Relaxed crystal structures

SiI2Br (C2/m), relaxed in r2SCAN+rVV10:
{"group": "C2/m", "cell": {"a": 6.848, "b": 12.476, "c": 7.526, "beta": 103.61}, "sites": [["Si", "4i", 0.046, 0, 0.1594], ["I", "8j", 0.2438, 0.1609, 0.2585], ["Br", "4i", 0.2339, 0, 0.7417]]}

SiI2Br (Pnma), relaxed in r2SCAN+rVV10:
{"group": "Pnma", "cell": {"a": 13.29, "b": 12.479, "c": 7.523}, "sites": [["Si", "4c", 0.1017, 0.25, 0.2078], ["Si", "4c", 0.1504, 0.25, 0.9098], ["Br", "4c", 0.2397, 0.25, 0.3723], ["Br", "4c", 0.0105, 0.25, 0.7492], ["I", "8d", 1.0023, 0.089, 0.2607], ["I", "8d", 0.2497, 0.0894, 0.852]]}

Se2I2 (Aea2), relaxed in r2SCAN+rVV10:
{"group": "Aea2", "cell": {"a": 15.55, "b": 6.734, "c": 5.272}, "sites": [["Se", "8b", 0.0461, 0.1307, 0], ["I", "8b", 0.1679, 0.0669, 0.3343]]}

As2I4 (P-1), relaxed in r2SCAN+rVV10:
{"group": "P-1", "cell": {"a": 4.533, "b": 7.068, "c": 7.561, "alpha": 80.98, "beta": 73.53, "gamma": 86.42}, "sites": [["As", "2i", 0.1061, 0.1649, 0.4563], ["I", "2i", 0.0821, 0.7721, 0.841], ["I", "2i", 0.3426, 0.6967, 0.2973]]}

(HI)(I2) (P-1), relaxed in r2SCAN+rVV10:
{"group": "P-1", "cell": {"a": 6.165, "b": 6.448, "c": 7.354, "alpha": 77.69, "beta": 101.99, "gamma": 98.74}, "sites": [["H", "2i", -0.1466, 0.1959, 0.0495], ["I", "2i", -0.0025, 0.7421, 0.7482], ["I", "2i", 0.3649, 0.8914, 0.25], ["I", "2i", 0.3386, 0.3906, 0.7433]]}

GeI3 (R-3), relaxed in r2SCAN+rVV10:
{"group": "R-3", "cell": {"a": 7.221, "c": 22.457}, "sites": [["Ge", "6c", 0, 0, 0.0545], ["I", "18f", -0.0033, 0.3361, 0.7543]]}

GeI3 (Pnma), relaxed in r2SCAN+rVV10:
{"group": "Pnma", "cell": {"a": 13.71, "b": 12.555, "c": 7.961}, "sites": [["Ge", "4c", 0.1009, 0.25, 0.2288], ["Ge", "4c", 0.1517, 0.25, 0.9341], ["I", "4c", 0.2511, 0.25, 0.4109], ["I", "4c", 0.9971, 0.25, 0.7608], ["I", "8d", 0.0022, 0.083, 0.2724], ["I", "8d", 0.2505, 0.0839, 0.8821]]}

(HI)(I2) (P21/c), relaxed in r2SCAN+rVV10:
{"group": "P2_1/c", "cell": {"a": 16.669, "b": 4.486, "c": 8.358, "beta": 111.12}, "sites": [["I", "4e", 0.0724, 0.8194, 0.2392], ["I", "4e", 0.2125, 0.1229, 0.2151], ["I", "4e", 0.3988, 0.4913, 0.2322], ["H", "4e", 0.3252, 0.7442, 0.2237]]}
